Relaxed structures from a DFT study of interstitial H in amorphous InGaZnO4 (cooled at 270 K/ps)

They can include metastable forms and reference structures, such as a clean host or a free molecule. Learned potentials proposed many of the starting structures, and made any amorphous part.

A periodic cell (Ga24HIn24O96Zn24, charge +1), relaxed in HSE06:
169
Lattice="12.8965 0 0 0 12.8965 0 0 0 12.8965" pbc="T T T"
In 8.645 0.408 0.117
O 12.299 7.089 0.06
In 6.257 8.286 0.078
In 0.439 8.89 0.066
In 0.057 2.571 0.194
O 0.641 4.675 0.218
O 6.259 2.424 0.359
Zn 5.477 4.349 0.435
In 3.432 11.085 0.462
Ga 3.134 7.425 0.602
O 6.849 5.763 0.722
O 10.499 9.53 0.747
Ga 0.273 11.914 0.77
Zn 8.626 10 0.854
O 5.194 10.166 0.883
O 9.898 6.004 1.119
In 11.878 5.358 1.254
O 8.951 1.984 1.425
O 4.756 7.574 1.355
O 4.379 0.051 1.544
Zn 3.348 1.858 1.46
O 11.602 3.331 1.632
O 1.789 11.292 1.605
In 6.289 11.776 1.65
O 4.113 3.902 1.703
In 2.173 4.67 1.706
O 7.398 8.803 1.706
O 8.489 11.79 1.678
O 1.513 2.574 1.829
O 1.886 6.754 1.804
O 11.896 11.698 2.038
In 7.088 2.381 2.223
O 12.864 9.04 2.286
Ga 10.292 2.548 2.532
Ga 11.157 9.924 2.51
Zn 6.591 5.911 2.584
Zn 4.88 9.078 2.671
O 6.836 0.505 3.02
Zn 10.035 6.829 2.965
Zn 0.576 7.334 3.118
Zn 1.493 10.089 3.056
O 11.901 6.095 3.239
O 9.989 8.717 3.399
O 10.601 0.927 3.463
O 6.713 3.901 3.489
Zn 7.961 8.485 3.479
O 8.225 6.458 3.579
O 3.185 9.318 3.579
O 5.438 11.164 3.573
O 3.501 1.984 3.666
O 5.036 5.942 3.718
In 8.759 12.449 3.714
Ga 11.923 12.503 3.736
In 4.769 0.276 3.841
O 2.148 4.463 3.823
In 1.344 2.316 3.935
In 4.528 3.902 3.901
O 9.7 3.519 4.003
O 0.739 0.163 4.107
O 10.684 11.162 4.095
O 6.073 8.596 4.401
O 8.082 10.534 4.417
O 12.395 3.002 4.734
Zn 11.687 4.854 4.754
In 8.231 4.827 4.903
O 1.367 7.616 4.948
O 0.775 10.382 4.924
Ga 6.344 10.373 4.966
Ga 5.573 6.949 5.136
O 5.557 1.74 5.267
Ga 2.966 8.764 5.277
O 8.59 0.901 5.367
In 10.403 1.966 5.391
Ga 1.667 12.018 5.382
O 3.427 12.616 5.414
In 2.308 5.597 5.527
In 9.761 9.833 5.498
O 3.865 7.239 5.84
O 11.407 8.495 5.787
Ga 0.261 8.832 5.878
O 11.656 0.221 6.021
Zn 3.674 1.956 5.978
O 3.859 4.077 5.973
O 10.181 5.504 5.979
H 12.561 0.549 6.101
O 6.872 6.072 6.052
Ga 7.142 1.749 6.179
O 1.563 2.066 6.168
O 0.263 5.124 6.297
Ga 0.085 3.241 6.63
O 7.908 3.466 6.621
O 8.923 8.155 6.593
O 2.937 10.014 6.634
O 6.135 11.06 6.602
Ga 10.471 7.175 6.719
Zn 4.271 11.486 6.854
O 11.11 2.966 7.011
O 9.477 11.202 7.04
O 1.246 12.132 7.158
Zn 6.761 4.835 7.619
O 0.908 8.439 7.59
O 6.8 0.87 7.747
O 2.525 5.664 7.65
Zn 7.641 11.789 7.661
In 11.236 11.949 7.748
Zn 4.117 6.982 7.806
Ga 7.667 7.453 7.753
O 5.866 7.914 7.836
Zn 1.761 1.047 7.947
Ga 3.736 4.103 7.925
In 9.765 4.306 7.883
O 3.859 2.169 7.979
Ga 1.468 10.408 7.957
In 0.553 6.324 8.066
O 8.361 5.778 8.329
O 11.433 7.03 8.291
O 12.45 10.451 8.392
O 0.539 2.988 8.454
O 5.136 5.163 8.499
O 4.217 12.437 8.595
Ga 5.26 1.085 8.71
O 10.709 0.442 9.153
O 7.737 8.586 9.286
In 12.026 8.721 9.439
O 2.396 10.3 9.519
O 0.888 0.488 9.577
O 10.493 3.453 9.593
O 3.838 7.702 9.595
Ga 5.774 8.524 9.623
O 7.944 11.894 9.566
In 12.119 1.882 9.838
O 3.123 4.123 9.79
Ga 1.321 3.908 9.875
O 0.488 5.5 9.95
Ga 3.891 11.241 9.939
Ga 9.233 0.084 10.18
O 5.374 10.228 10.248
O 5.545 1.678 10.422
Zn 2.438 8.621 10.538
In 4.444 5.941 10.62
O 10.477 9.21 10.704
O 0.587 8.183 10.816
Ga 8.72 8.608 10.766
Zn 4.11 2.958 10.955
Zn 6.921 11.183 11.034
O 8.556 1.592 11.111
O 0.95 2.675 11.144
Ga 9.797 3.044 11.221
O 5.905 7.43 11.158
In 1.951 0.704 11.301
Zn 6.938 2.899 11.38
O 5.426 4.324 11.423
O 3.447 12.075 11.533
Zn 0.851 6.205 11.711
O 11.275 2.183 11.82
O 8.986 7.127 11.808
O 9.812 12.193 11.771
O 8.512 4.125 11.869
O 7.76 9.663 11.983
Zn 10.896 10.681 11.956
O 2.886 6.266 12.077
O 3.436 1.803 12.335
O 12.78 10.735 12.312
Zn 5.186 0.846 12.399
O 6.702 12.5 12.542
O 2.543 9.05 12.717
Ga 8.476 5.672 12.801
O 0.635 0.572 12.883
Zn 10.479 7.719 12.852

A periodic cell (Ga24HIn24O96Zn24, charge -1), relaxed in r2SCAN:
169
Lattice="12.8965 0 0 0 12.8965 0 0 0 12.8965" pbc="T T T"
In 8.731 0.376 0.081
O 0.601 4.619 0.102
O 12.275 7.087 0.058
In 6.245 8.177 0.05
In 0.402 8.905 0.128
In 12.888 2.485 0.151
O 6.199 2.438 0.354
Zn 5.437 4.391 0.407
Ga 3.071 7.408 0.547
In 3.441 11.032 0.513
O 6.824 5.848 0.67
O 10.525 9.559 0.704
Zn 8.624 9.964 0.779
Ga 0.27 11.956 0.785
O 5.242 10.092 0.865
O 9.887 6.009 1.122
In 11.895 5.351 1.237
O 4.689 7.53 1.318
O 8.939 1.984 1.392
Zn 3.348 1.865 1.476
O 11.576 3.32 1.611
In 2.122 4.674 1.638
O 7.494 8.672 1.621
O 1.764 11.255 1.61
In 6.315 11.732 1.629
O 8.545 11.742 1.633
O 4.381 12.895 1.551
O 4.088 3.981 1.676
O 1.47 2.587 1.789
O 1.789 6.767 1.764
O 11.938 11.75 2.119
In 7.053 2.313 2.199
O 12.837 9.078 2.353
Ga 10.273 2.529 2.54
Ga 11.135 9.983 2.507
Zn 6.645 5.875 2.557
Zn 4.83 9.035 2.633
O 6.837 0.428 3.015
Zn 10.051 6.808 2.988
O 11.916 6.076 3.239
Zn 0.562 7.387 3.193
Zn 1.375 10.252 3.185
O 10.547 0.915 3.436
O 6.723 3.883 3.434
Zn 7.939 8.464 3.442
O 9.993 8.699 3.391
O 3.058 9.265 3.408
O 5.37 11.071 3.517
O 3.521 1.965 3.552
O 8.237 6.434 3.586
O 5.099 5.942 3.677
In 8.766 12.433 3.697
In 4.697 0.184 3.821
In 4.519 3.924 3.827
O 2.158 4.467 3.782
In 1.347 2.3 3.887
Ga 11.884 12.56 3.943
O 9.738 3.516 4.022
O 0.788 0.158 4.054
O 10.639 11.139 4.086
O 8.019 10.484 4.328
O 6.032 8.546 4.356
O 12.372 2.926 4.727
Zn 11.664 4.772 4.709
In 8.233 4.796 4.92
Ga 6.289 10.326 4.933
O 1.277 7.688 5.045
Ga 2.942 8.717 5.105
O 5.525 1.65 5.205
Ga 5.559 6.902 5.155
O 0.87 10.484 5.155
O 8.566 0.873 5.361
O 3.393 12.513 5.423
In 10.399 1.937 5.47
In 2.313 5.563 5.524
In 9.701 9.805 5.458
Ga 1.559 12.242 5.545
O 3.811 7.153 5.715
O 11.615 0.203 5.874
Zn 3.744 2.024 5.933
O 3.953 4.107 5.937
O 10.189 5.517 5.88
O 11.443 8.597 5.89
O 1.715 2.134 6.05
Ga 7.105 1.718 6.13
O 6.878 6.096 6.113
Ga 0.32 8.973 6.156
O 0.28 4.994 6.265
O 7.786 3.429 6.506
O 8.878 8.114 6.511
O 6.052 11.047 6.543
Ga 0.118 3.094 6.577
Ga 10.466 7.195 6.598
O 3.245 9.588 6.678
Zn 4.144 11.33 6.863
O 9.261 11.131 7.01
O 11.133 3.039 7.094
O 1.465 12.441 7.38
In 10.971 12.088 7.546
O 2.546 5.671 7.641
Ga 7.583 7.371 7.643
Zn 3.775 7.847 7.623
Zn 7.484 11.761 7.634
O 6.8 0.868 7.728
Zn 6.81 4.696 7.653
O 5.782 7.928 7.79
O 0.704 8.227 7.82
O 3.915 2.204 7.947
Ga 3.785 4.211 7.891
In 10.078 4.638 8.034
In 0.525 6.159 8.026
Zn 2.102 1.288 8.066
O 11.255 6.717 8.231
O 12.245 10.477 8.166
O 8.356 5.747 8.319
O 0.596 2.683 8.417
O 5.253 4.979 8.635
O 4.281 12.376 8.562
Ga 5.272 1.054 8.706
Ga 0.891 11.329 8.723
O 10.298 0.618 8.903
O 7.719 8.512 9.213
In 12.019 8.606 9.293
O 3.722 7.785 9.542
O 7.711 11.871 9.549
Ga 5.779 8.503 9.579
O 12.804 12.737 9.624
O 2.224 10.516 9.668
H 0.766 0.299 9.811
In 11.822 1.854 9.765
O 10.521 3.57 9.753
O 3.033 4.091 9.767
Ga 1.243 3.775 9.851
O 0.37 5.357 9.918
Ga 3.886 11.294 9.984
Ga 9.002 0.096 10.083
O 5.307 10.169 10.236
O 5.512 1.658 10.424
In 4.382 5.941 10.468
Zn 2.334 8.691 10.497
O 10.483 9.217 10.55
Ga 8.733 8.583 10.679
O 0.513 8.166 10.815
Zn 4.107 2.974 10.909
O 0.659 2.517 11.009
O 8.447 1.607 11.092
O 5.853 7.387 11.088
Zn 6.819 11.132 11.083
In 2.186 0.787 11.231
Ga 9.719 3.021 11.317
Zn 6.862 2.912 11.38
O 5.384 4.354 11.411
Zn 0.807 6.204 11.631
O 9.742 12.139 11.598
O 9.044 7.108 11.744
O 3.751 12.105 11.651
Zn 10.912 10.684 11.826
O 11.093 1.988 11.905
O 8.442 4.128 11.917
O 7.751 9.602 11.92
O 2.829 6.257 12.007
O 12.756 10.755 12.323
Zn 5.168 0.797 12.396
O 3.474 1.936 12.421
O 6.742 12.493 12.547
O 2.508 9.056 12.677
O 0.784 0.552 12.837
Ga 8.475 5.704 12.791
Zn 10.455 7.73 12.891

A periodic cell (Ga24HIn24O96Zn24, charge -1), relaxed in HSE06:
169
Lattice="12.8965 0 0 0 12.8965 0 0 0 12.8965" pbc="T T T"
In 8.701 0.369 0.091
O 0.6 4.614 0.128
O 12.29 7.085 0.058
In 6.24 8.182 0.053
In 0.4 8.906 0.106
In 12.889 2.486 0.15
O 6.197 2.449 0.359
Zn 5.43 4.395 0.409
Ga 3.062 7.401 0.532
In 3.445 11.03 0.512
O 6.835 5.831 0.677
O 10.51 9.555 0.712
Zn 8.609 9.958 0.798
Ga 0.279 11.961 0.79
O 5.238 10.105 0.884
O 9.897 6.008 1.113
In 11.887 5.34 1.23
O 4.681 7.537 1.289
O 8.929 1.965 1.398
Zn 3.336 1.863 1.479
O 4.378 0.004 1.57
O 11.555 3.313 1.586
O 7.481 8.652 1.623
O 1.781 11.272 1.606
O 8.514 11.741 1.64
In 6.293 11.753 1.641
O 4.069 3.991 1.674
In 2.106 4.659 1.665
O 1.458 2.584 1.814
O 1.807 6.743 1.759
O 11.962 11.74 2.134
In 7.05 2.313 2.195
O 12.845 9.073 2.336
Ga 10.269 2.519 2.535
Ga 11.145 9.978 2.505
Zn 6.668 5.863 2.563
Zn 4.834 9.02 2.63
O 6.84 0.442 3.011
Zn 10.06 6.803 2.988
O 11.923 6.059 3.222
Zn 0.568 7.376 3.17
Zn 1.388 10.241 3.165
O 10.543 0.907 3.43
O 6.707 3.869 3.428
Zn 7.949 8.459 3.442
O 10 8.696 3.388
O 3.068 9.259 3.411
O 5.386 11.095 3.53
O 3.529 1.979 3.567
O 8.252 6.418 3.594
O 5.111 5.947 3.67
In 8.758 12.434 3.694
In 4.692 0.189 3.831
In 4.507 3.945 3.813
O 2.165 4.472 3.797
In 1.352 2.29 3.907
Ga 11.876 12.557 3.95
O 9.728 3.5 4.017
O 0.774 0.159 4.086
O 10.634 11.135 4.075
O 8.031 10.487 4.335
O 6.035 8.55 4.355
O 12.378 2.923 4.725
Zn 11.672 4.772 4.72
In 8.235 4.787 4.921
Ga 6.3 10.329 4.928
O 1.281 7.679 5.031
Ga 5.559 6.903 5.147
Ga 2.941 8.705 5.101
O 5.522 1.6 5.229
O 0.88 10.465 5.151
O 8.569 0.876 5.351
O 3.385 12.489 5.409
In 10.4 1.933 5.459
In 2.323 5.547 5.539
In 9.707 9.818 5.46
Ga 1.562 12.219 5.55
O 3.812 7.146 5.719
O 11.582 0.194 5.879
Zn 3.748 2.048 5.931
O 3.977 4.115 5.93
O 10.187 5.529 5.871
O 11.435 8.602 5.889
Ga 7.105 1.707 6.13
O 1.719 2.163 6.054
O 6.883 6.112 6.104
Ga 0.316 8.951 6.129
O 0.275 4.997 6.268
O 7.754 3.431 6.482
O 8.884 8.13 6.518
O 6.069 11.029 6.545
Ga 0.115 3.098 6.577
Ga 10.461 7.199 6.596
O 3.262 9.591 6.657
Zn 4.166 11.339 6.853
O 9.279 11.131 7.013
O 11.118 3.062 7.061
O 1.455 12.44 7.378
Zn 6.803 4.715 7.637
O 2.521 5.625 7.633
Ga 7.597 7.379 7.645
Zn 3.816 7.898 7.614
Zn 7.494 11.756 7.645
In 10.971 12.092 7.56
O 6.807 0.872 7.736
O 5.805 7.935 7.807
O 0.678 8.221 7.801
O 3.922 2.206 7.943
Ga 3.784 4.203 7.896
In 10.086 4.644 8.027
In 0.522 6.161 8.02
Zn 2.11 1.278 8.108
O 11.255 6.722 8.224
O 12.236 10.494 8.204
O 8.367 5.745 8.294
O 0.573 2.68 8.418
O 5.247 4.978 8.635
O 4.299 12.373 8.565
Ga 5.276 1.059 8.706
Ga 0.89 11.342 8.733
O 10.316 0.609 8.927
O 7.729 8.496 9.231
In 12.015 8.615 9.284
O 3.723 7.778 9.528
Ga 5.794 8.507 9.592
O 7.736 11.871 9.561
O 12.804 12.745 9.629
O 10.508 3.558 9.728
O 2.229 10.519 9.66
H 0.755 0.312 9.801
In 11.827 1.859 9.785
Ga 1.24 3.771 9.838
O 3.027 4.081 9.762
O 0.377 5.358 9.902
Ga 3.884 11.302 9.986
Ga 9.015 0.099 10.102
O 5.307 10.174 10.228
O 5.514 1.669 10.42
In 4.382 5.949 10.456
Zn 2.328 8.684 10.479
O 10.486 9.212 10.551
Ga 8.74 8.582 10.692
O 0.502 8.178 10.798
Zn 4.106 2.981 10.915
O 0.651 2.538 11.015
O 8.449 1.605 11.104
O 5.836 7.399 11.099
Zn 6.824 11.13 11.083
In 2.185 0.792 11.222
Ga 9.713 3.022 11.298
Zn 6.859 2.925 11.386
O 5.369 4.371 11.414
Zn 0.803 6.197 11.624
O 9.741 12.153 11.627
O 3.745 12.092 11.66
O 9.048 7.109 11.751
Zn 10.901 10.682 11.836
O 11.101 2.017 11.887
O 8.451 4.136 11.903
O 7.749 9.597 11.926
O 2.819 6.285 11.97
O 12.743 10.754 12.346
Zn 5.162 0.804 12.386
O 3.469 1.928 12.419
O 6.73 12.493 12.557
O 2.491 9.055 12.69
O 0.778 0.559 12.834
Ga 8.478 5.704 12.789
Zn 10.467 7.724 12.892

A periodic cell (Ga24HIn24O96Zn24, charge -1), relaxed in r2SCAN:
169
Lattice="12.8965 0 0 0 12.8965 0 0 0 12.8965" pbc="T T T"
Zn 10.451 7.723 0.012
In 6.235 8.242 0.045
In 8.732 0.406 0.104
O 0.466 0.589 0.114
O 0.611 4.667 0.143
O 12.269 7.094 0.058
In -0.001 2.578 0.209
In 0.441 8.878 0.166
O 6.206 2.417 0.299
Zn 5.463 4.395 0.409
In 3.358 11.136 0.356
Ga 3.115 7.409 0.569
O 6.846 5.826 0.69
O 10.458 9.513 0.79
Zn 8.593 9.991 0.834
O 5.14 10.159 0.776
Ga 0.25 11.896 0.895
O 9.879 6 1.151
In 11.896 5.388 1.266
O 4.734 7.541 1.34
O 8.926 2.031 1.384
O 4.355 0.029 1.538
Zn 3.391 1.879 1.455
In 6.267 11.746 1.587
O 11.574 3.366 1.663
O 4.115 3.944 1.671
In 2.159 4.692 1.656
O 7.339 8.832 1.704
O 1.786 11.268 1.701
O 8.517 11.774 1.655
O 1.517 2.619 1.788
O 1.812 6.776 1.772
In 7.021 2.312 2.172
O 11.902 11.677 2.201
O 12.829 9.037 2.379
Ga 10.258 2.545 2.545
Zn 6.592 5.886 2.564
Zn 4.842 9.117 2.591
Ga 11.12 9.94 2.572
O 6.794 0.436 3.004
Zn 10.028 6.793 3.023
Zn 0.587 7.364 3.209
Zn 1.405 10.187 3.189
O 11.913 6.101 3.261
O 10.521 0.919 3.427
O 6.699 3.867 3.431
O 3.074 9.188 3.403
Zn 7.913 8.464 3.473
O 9.974 8.675 3.464
O 5.364 11.053 3.502
O 3.498 1.969 3.58
O 8.197 6.441 3.58
O 5.074 5.929 3.713
In 8.732 12.42 3.705
In 4.668 0.178 3.797
O 2.175 4.48 3.797
In 1.327 2.302 3.879
In 4.514 3.904 3.856
O 0.751 0.171 4.049
O 9.71 3.521 4.027
Ga 11.847 12.551 3.955
O 10.588 11.14 4.14
O 6.014 8.541 4.416
O 7.999 10.481 4.367
O 12.363 2.954 4.702
Zn 11.65 4.787 4.713
In 8.222 4.796 4.918
Ga 6.267 10.325 4.952
O 1.305 7.651 5.059
Ga 2.998 8.664 5.099
O 0.856 10.44 5.126
O 5.483 1.617 5.23
Ga 5.561 6.889 5.187
O 8.542 0.85 5.369
O 3.368 12.494 5.391
In 10.371 1.937 5.451
In 9.67 9.812 5.503
Ga 1.543 12.188 5.481
In 2.31 5.531 5.568
O 3.818 7.114 5.785
O 11.591 0.216 5.866
Zn 3.702 2.014 5.948
O 10.187 5.549 5.868
O 3.954 4.082 5.968
O 11.451 8.664 5.989
Ga 7.077 1.703 6.119
O 1.667 2.18 6.054
O 6.892 6.077 6.125
Ga 0.361 8.928 6.127
O 0.249 5.037 6.277
O 7.764 3.407 6.48
O 8.891 8.102 6.529
Ga 0.081 3.144 6.572
Ga 10.493 7.207 6.624
O 3.292 9.592 6.642
O 6.073 11.085 6.557
Zn 4.154 11.355 6.828
O 11.114 3.052 7.041
O 9.321 11.145 7.071
O 1.338 12.409 7.281
In 11.081 12.048 7.534
Ga 7.614 7.322 7.644
Zn 3.823 7.913 7.645
O 6.774 0.881 7.736
Zn 6.818 4.654 7.655
O 2.502 5.612 7.68
Zn 7.521 11.797 7.651
O 5.826 7.915 7.791
O 0.682 8.27 7.837
Ga 3.77 4.189 7.924
Zn 1.917 1.276 7.969
O 3.785 2.185 7.987
In 10.131 4.643 8.049
In 0.512 6.179 8.071
O 8.371 5.695 8.323
O 11.267 6.706 8.255
O 0.598 2.795 8.443
O 4.22 12.433 8.502
O 5.262 4.959 8.626
O 12.327 10.696 8.588
Ga 5.226 1.101 8.678
Ga 1.073 11.496 8.87
O 10.679 0.468 9.096
O 7.777 8.455 9.22
In 12.085 8.699 9.358
O 7.893 11.894 9.545
O 3.758 7.781 9.551
Ga 5.853 8.479 9.575
O 2.4 10.491 9.635
O 0.973 0.267 9.713
O 10.65 3.516 9.697
O 3.083 4.116 9.815
In 12.095 1.804 9.894
Ga 1.301 3.815 9.903
Ga 4.047 11.292 9.921
O 0.393 5.372 9.973
Ga 9.2 0.079 10.13
O 5.475 10.191 10.13
O 5.541 1.745 10.369
In 4.405 5.937 10.472
Zn 2.394 8.712 10.532
O 10.505 9.169 10.621
Ga 8.755 8.546 10.704
O 0.575 8.176 10.839
Zn 4.089 2.974 10.987
O 8.543 1.601 11.057
O 0.893 2.516 11.111
O 5.874 7.396 11.105
Zn 6.933 11.166 11.054
Ga 9.787 3.036 11.231
Zn 6.908 2.937 11.332
O 5.4 4.358 11.422
In 1.984 0.527 11.548
O 4.042 12.257 11.473
Zn 0.844 6.228 11.665
O 9.814 12.154 11.698
O 9.033 7.089 11.784
O 11.191 2.085 11.887
O 8.49 4.126 11.851
O 7.784 9.6 11.937
Zn 10.861 10.619 11.93
O 2.872 6.234 12.046
H 1.881 11.636 12.118
Zn 5.221 0.805 12.262
O 3.394 1.845 12.367
O 12.684 10.704 12.434
O 6.8 12.501 12.528
O 2.529 9.026 12.686
Ga 8.487 5.664 12.804

A periodic cell (Ga24HIn24O96Zn24, charge -1), relaxed in HSE06:
169
Lattice="12.8965 0 0 0 12.8965 0 0 0 12.8965" pbc="T T T"
Zn 10.459 7.718 0.022
In 6.216 8.282 0.04
In 8.71 0.397 0.113
O 0.458 0.597 0.124
O 12.284 7.093 0.061
In 12.891 2.578 0.21
O 0.607 4.658 0.165
In 0.437 8.883 0.15
O 6.2 2.422 0.305
Zn 5.456 4.391 0.41
In 3.356 11.14 0.363
Ga 3.107 7.405 0.559
O 6.859 5.782 0.7
O 10.451 9.513 0.794
O 5.139 10.181 0.791
Zn 8.582 9.986 0.853
Ga 0.257 11.902 0.905
O 9.885 6.005 1.141
In 11.884 5.378 1.256
O 4.727 7.56 1.31
O 8.914 2.007 1.393
Zn 3.384 1.881 1.456
O 4.346 0.042 1.569
O 11.547 3.361 1.637
In 6.247 11.776 1.596
O 4.088 3.946 1.663
In 2.139 4.679 1.68
O 7.341 8.794 1.694
O 1.797 11.287 1.704
O 8.488 11.771 1.663
O 1.506 2.614 1.812
O 1.83 6.754 1.771
In 7.016 2.313 2.17
O 11.922 11.666 2.219
O 12.838 9.032 2.365
Ga 10.253 2.532 2.542
Zn 6.62 5.875 2.568
Zn 4.845 9.113 2.597
Ga 11.13 9.935 2.57
O 6.797 0.45 3.002
Zn 10.036 6.789 3.025
O 11.919 6.085 3.241
Zn 0.592 7.354 3.192
Zn 1.417 10.175 3.174
O 10.519 0.911 3.426
O 6.675 3.851 3.428
O 3.082 9.183 3.415
Zn 7.92 8.46 3.472
O 9.979 8.674 3.456
O 5.383 11.068 3.507
O 3.506 1.988 3.616
O 8.211 6.425 3.589
O 5.085 5.94 3.699
In 8.726 12.419 3.704
In 4.665 0.18 3.81
In 4.494 3.938 3.834
O 2.184 4.489 3.811
In 1.332 2.288 3.896
O 9.694 3.498 4.022
Ga 11.84 12.548 3.966
O 0.739 0.17 4.08
O 10.584 11.136 4.134
O 6.021 8.546 4.414
O 8.012 10.483 4.374
O 12.369 2.951 4.695
Zn 11.654 4.787 4.716
In 8.22 4.786 4.919
Ga 6.28 10.328 4.947
O 1.305 7.645 5.055
Ga 2.99 8.658 5.107
O 0.861 10.42 5.126
Ga 5.559 6.892 5.175
O 5.482 1.545 5.266
O 8.548 0.848 5.363
In 10.37 1.934 5.442
O 3.361 12.445 5.363
In 9.677 9.82 5.506
Ga 1.548 12.16 5.482
In 2.315 5.526 5.58
O 10.176 5.557 5.84
O 3.821 7.112 5.785
O 11.565 0.212 5.877
Zn 3.719 2.056 5.935
O 3.976 4.098 5.961
O 11.441 8.654 5.978
Ga 7.081 1.688 6.122
O 1.669 2.209 6.061
O 6.892 6.091 6.114
Ga 0.346 8.911 6.111
O 0.246 5.041 6.273
O 7.728 3.407 6.455
O 8.897 8.115 6.537
Ga 0.072 3.155 6.567
Ga 10.485 7.2 6.614
O 3.299 9.591 6.638
O 6.088 11.069 6.558
Zn 4.173 11.363 6.821
O 11.099 3.075 7.01
O 9.342 11.141 7.074
O 1.35 12.413 7.277
In 11.078 12.057 7.549
Zn 6.806 4.672 7.637
Ga 7.625 7.327 7.644
Zn 3.858 7.948 7.642
O 6.788 0.886 7.749
O 2.475 5.577 7.673
Zn 7.533 11.794 7.659
O 5.846 7.918 7.809
O 0.641 8.258 7.827
Ga 3.767 4.188 7.928
Zn 1.913 1.29 7.952
O 3.793 2.188 7.98
In 10.137 4.652 8.046
In 0.498 6.173 8.066
O 11.258 6.671 8.231
O 8.377 5.691 8.295
O 0.576 2.795 8.443
O 4.242 12.428 8.511
O 5.253 4.96 8.629
O 12.339 10.717 8.591
Ga 5.232 1.104 8.672
Ga 1.088 11.514 8.869
O 10.697 0.462 9.119
O 7.788 8.437 9.237
In 12.101 8.732 9.361
O 3.762 7.775 9.546
Ga 5.872 8.478 9.589
O 2.405 10.499 9.636
O 7.919 11.896 9.555
O 0.995 0.279 9.714
O 10.631 3.504 9.673
O 3.074 4.109 9.811
In 12.096 1.817 9.898
Ga 1.296 3.813 9.895
Ga 4.052 11.292 9.927
O 0.397 5.373 9.963
O 5.48 10.19 10.131
Ga 9.214 0.084 10.151
O 5.538 1.749 10.365
In 4.406 5.943 10.466
Zn 2.399 8.709 10.53
O 10.512 9.177 10.608
Ga 8.768 8.546 10.713
O 0.57 8.193 10.833
Zn 4.084 2.976 10.986
O 8.548 1.599 11.071
O 0.886 2.523 11.11
O 5.863 7.407 11.12
Zn 6.945 11.166 11.053
Ga 9.783 3.036 11.217
Zn 6.902 2.95 11.341
O 5.38 4.367 11.422
O 4.039 12.234 11.488
In 1.968 0.526 11.557
Zn 0.84 6.225 11.66
O 9.815 12.166 11.723
O 8.498 4.135 11.837
O 9.047 7.088 11.783
O 11.202 2.114 11.867
O 7.79 9.599 11.939
Zn 10.857 10.621 11.94
O 2.862 6.265 12.015
H 1.868 11.641 12.118
Zn 5.217 0.805 12.238
O 3.384 1.828 12.358
O 12.678 10.707 12.456
O 6.792 12.503 12.537
O 2.515 9.031 12.699
Ga 8.486 5.667 12.796
